Relaxed surfaces of Pt3Ag2Au4 (Cm)

Miller indices refer to the conventional cell with roughly a = 14.8 Å, b = 2.8 Å, c = 7.8 Å, beta = 115.0°. A slab's termination, or an adsorbate's site, needn't be the most stable one. Unless it was free, the lattice is the bulk crystal's, which may come from another functional.

A (001) slab (4 Ag, 8 Au and 6 Pt atoms), relaxed in r2SCAN with the first 6 atoms held:
18
Lattice="2.8334 0 0 -1.4167 7.418 0 0 0 26.3112" pbc="T T F"
Au 0 1.643 11.915
Pt 1.417 4.074 11.952
Au 0 6.555 11.979
Pt 0 0.036 14.332
Au 1.417 2.489 14.348
Ag 0 4.957 14.35
Ag 1.417 0.927 7.184
Au 1.417 5.808 7.204
Pt 0 3.401 7.27
Ag 1.417 2.446 9.54
Au 0 4.943 9.627
Pt 1.417 7.404 9.552
Au 0 1.586 16.709
Pt 1.417 4.065 16.73
Ag 0 6.52 16.666
Pt 1.417 0.745 19.02
Au 0 3.196 19.101
Au 1.417 5.747 19.094

A (001) slab (4 Ag, 8 Au and 6 Pt atoms), relaxed in r2SCAN with the first 6 atoms held:
18
Lattice="2.8334 0 0 -1.4167 7.418 0 0 0 26.3506" pbc="T T F"
Ag 1.417 2.443 11.944
Au 0 4.925 12.019
Pt 1.417 7.395 12.009
Au 0 1.643 14.332
Pt 1.417 4.074 14.369
Au 0 6.555 14.396
Au 0 4.974 7.183
Au 1.417 2.407 7.26
Pt 1.417 7.393 7.298
Pt 0 3.381 9.606
Au 1.417 5.821 9.644
Ag 1.417 0.873 9.654
Au 1.417 2.483 16.722
Pt 0 0.029 16.785
Ag 0 4.968 16.761
Pt 1.417 4.017 19.074
Ag 0 6.481 19.142
Au 0 1.609 19.15

A (100) slab (4 Ag, 8 Au and 6 Pt atoms), relaxed in r2SCAN with the first 6 atoms held:
18
Lattice="2.8334 0 0 0 7.8714 0 0 0 26.0272" pbc="T T F"
Au 0 1.463 11.684
Au 1.417 6.795 11.883
Pt 0 4.305 12.106
Ag 1.417 2.506 13.921
Pt 0 7.849 14.116
Au 1.417 5.33 14.366
Ag 0 7.105 7.208
Pt 1.417 4.629 7.43
Au 0 2.219 7.647
Pt 1.417 0.454 9.37
Ag 0 5.808 9.624
Au 1.417 3.305 9.93
Pt 0 3.599 16.206
Ag 1.417 1.113 16.311
Au 0 6.438 16.591
Au 1.417 4.653 18.464
Au 0 2.085 18.668
Pt 1.417 7.538 18.705

A (31-2) slab (10 Ag, 20 Au and 15 Pt atoms), relaxed in r2SCAN with the first 9 atoms held:
45
Lattice="8.341 0 0 -2.9128 8.0378 0 0 0 23.8896" pbc="T T F"
Pt 4.748 0.208 11.679
Au 3.766 2.845 11.714
Au 2.833 5.569 11.672
Pt 0.963 3.367 11.926
Au 0.002 6.047 11.923
Ag 1.875 0.672 11.95
Ag 7.472 1.13 12.199
Au 6.501 3.805 12.202
Pt 5.526 6.464 12.218
Au -0.187 7.506 7.243
Au 1.814 2.251 7.263
Au 7.292 2.691 7.361
Pt 0.751 4.888 7.381
Ag 6.28 5.381 7.37
Pt -0.004 0.124 7.519
Au 5.525 0.473 7.648
Ag 3.516 5.835 7.621
Pt 4.567 3.159 7.823
Au 3.304 1.173 9.446
Pt 1.372 6.607 9.429
Au 2.373 3.921 9.451
Pt 0.471 1.704 9.736
Au -0.523 4.361 9.721
Ag -1.524 7.026 9.713
Ag 4.06 7.478 9.936
Au 6.021 2.117 9.985
Pt 5.04 4.812 9.971
Pt 5.222 1.864 13.888
Au 4.228 4.546 13.936
Au 3.328 7.266 13.899
Au 0.491 7.724 14.137
Ag 2.391 2.355 14.187
Pt 1.44 5.021 14.16
Pt 0.57 0.045 14.448
Ag -0.39 2.773 14.433
Au -1.376 5.452 14.498
Pt 5.664 3.462 16.048
Au 6.76 0.883 16.226
Au 4.766 6.195 16.258
Pt 1.983 6.66 16.314
Au 3.95 1.332 16.506
Pt 1.134 1.674 16.537
Ag 2.908 3.996 16.524
Ag 0.118 4.402 16.665
Au -0.738 7.163 16.657

A (201) slab (6 Ag, 12 Au and 9 Pt atoms), relaxed in r2SCAN with the first 9 atoms held:
27
Lattice="2.8334 0 0 -1.4167 12.8998 0 0 0 25.6113" pbc="T T F"
Ag 1.417 2.029 11.301
Au 0 10.809 11.428
Au 0 6.796 11.541
Pt 0 4.12 12.666
Pt 1.417 12.873 12.785
Pt 1.417 8.801 12.916
Au 1.417 6.155 14.036
Ag 1.417 2.064 14.095
Au 0 10.853 14.31
Ag 1.417 8.76 7.277
Au 1.417 4.641 7.415
Au 1.417 0.567 7.569
Pt 0 10.856 8.513
Pt 0 6.709 8.612
Pt 0 2.632 8.771
Ag 1.417 8.785 10.003
Au 1.417 12.849 9.975
Au 1.417 4.682 10.237
Ag 0 8.197 15.401
Au 0 4.093 15.484
Au 0 0.092 15.596
Pt 1.417 10.269 16.806
Pt 1.417 6.162 16.961
Pt 1.417 2.036 17.059
Au 0 12.332 18.006
Ag 0 8.258 18.168
Au 0 4.118 18.252
